Relaxed structures from a DFT study of a free-standing (100) film of 6 cation layers cut from monoclinic (P21/c) HfO2; at -1.5% biaxial strain, bare

They can include metastable forms, forms that only their symmetry keeps from distorting, and reference structures, such as a clean host or a free molecule. Many lattices were held, and may come from another functional. Learned potentials proposed many of the starting structures, and made any amorphous part.

A bulk crystal (HfO2), relaxed in r2SCAN+rVV10 with the lattice of the film's plane held:
{"group": "P2_1/c", "cell": {"a": 5.139, "b": 5.105, "c": 5.17, "beta": 99.19}, "sites": [["Hf", "4e", 0.2759, 0.5396, 0.7072], ["O", "4e", 0.0786, 0.6478, 0.3274], ["O", "4e", 0.448, 0.2414, 0.4842]]}

A film (12 Hf and 24 O atoms), relaxed in r2SCAN+rVV10:
36
Lattice="5.1051 0 0 0 5.1702 0 0 0 28.4" pbc="T T F"
O 0.845 1.081 7.023
O 1.729 3.666 7.023
Hf 2.224 0.122 8.033
Hf 0.349 2.707 8.033
O 3.767 1.428 8.818
O 3.912 4.013 8.818
O 1.313 1.554 9.474
O 1.26 4.139 9.474
Hf 4.873 0.229 10.262
Hf 2.806 2.814 10.261
O 4.353 2.017 11.27
O 3.326 4.602 11.27
O 0.763 0.119 12.062
O 1.81 2.704 12.061
Hf 0.226 1.913 13.066
Hf 2.347 4.498 13.067
O 3.794 0.619 13.932
O 3.884 3.204 13.931
O 1.332 0.7 14.468
O 1.242 3.285 14.468
Hf 2.779 1.99 15.333
Hf 4.9 4.576 15.333
O 4.363 1.2 16.338
O 3.316 3.785 16.338
O 1.801 1.885 17.13
O 0.772 4.47 17.13
Hf 0.253 1.089 18.138
Hf 2.32 3.673 18.138
O 3.866 2.348 18.926
O 3.813 4.934 18.926
O 1.214 2.474 19.582
O 1.359 5.059 19.582
Hf 2.902 1.195 20.366
Hf 4.777 3.78 20.366
O 4.28 0.235 21.377
O 3.398 2.82 21.377

A film (12 Hf and 24 O atoms), relaxed in r2SCAN+rVV10:
36
Lattice="5.1051 0 0 0 5.1702 0 0 0 28.4" pbc="T T F"
O 1.657 1.852 7.005
O 0.859 4.437 7.005
Hf 2.198 0.272 8.036
Hf 0.318 2.857 8.036
O 3.868 1.509 8.803
O 3.753 4.094 8.804
O 1.312 1.474 9.494
O 1.204 4.06 9.495
Hf 4.844 0.232 10.269
Hf 2.777 2.818 10.269
O 4.319 2 11.286
O 3.302 4.585 11.287
O 0.737 0.104 12.069
O 1.777 2.69 12.069
Hf 0.199 1.893 13.08
Hf 2.316 4.478 13.08
O 3.766 0.596 13.947
O 3.854 3.181 13.946
O 1.302 0.678 14.482
O 1.213 3.263 14.482
Hf 2.75 1.967 15.348
Hf 4.87 4.552 15.348
O 4.33 1.171 16.356
O 3.291 3.756 16.357
O 1.768 1.862 17.143
O 0.747 4.447 17.144
Hf 0.224 1.061 18.155
Hf 2.291 3.646 18.155
O 3.836 2.32 18.943
O 3.784 4.905 18.944
O 1.185 2.447 19.598
O 1.33 5.032 19.598
Hf 2.873 1.167 20.384
Hf 4.747 3.752 20.384
O 4.253 0.208 21.395
O 3.367 2.794 21.395

A film (12 Hf and 24 O atoms), relaxed in r2SCAN+rVV10:
36
Lattice="5.1051 0 0 0 5.1702 0 0 0 28.4" pbc="T T F"
O 1.678 1.874 6.992
O 0.873 4.459 6.992
Hf 2.216 0.291 8.021
Hf 0.336 2.876 8.021
O 3.887 1.529 8.789
O 3.77 4.114 8.789
O 1.33 1.492 9.48
O 1.222 4.077 9.48
Hf 4.862 0.25 10.254
Hf 2.795 2.835 10.254
O 4.335 2.016 11.273
O 3.322 4.601 11.274
O 0.757 0.123 12.054
O 1.794 2.708 12.053
Hf 0.218 1.91 13.066
Hf 2.334 4.495 13.066
O 3.784 0.614 13.933
O 3.873 3.199 13.932
O 1.32 0.694 14.467
O 1.232 3.28 14.467
Hf 2.77 1.983 15.334
Hf 4.886 4.568 15.334
O 4.347 1.185 16.346
O 3.31 3.77 16.347
O 1.782 1.876 17.126
O 0.769 4.461 17.127
Hf 0.243 1.056 18.146
Hf 2.309 3.641 18.146
O 3.882 2.4 18.92
O 3.774 4.985 18.921
O 1.334 2.363 19.611
O 1.218 4.948 19.611
Hf 2.889 1.016 20.379
Hf 4.768 3.601 20.379
O 4.231 2.017 21.408
O 3.426 4.603 21.408
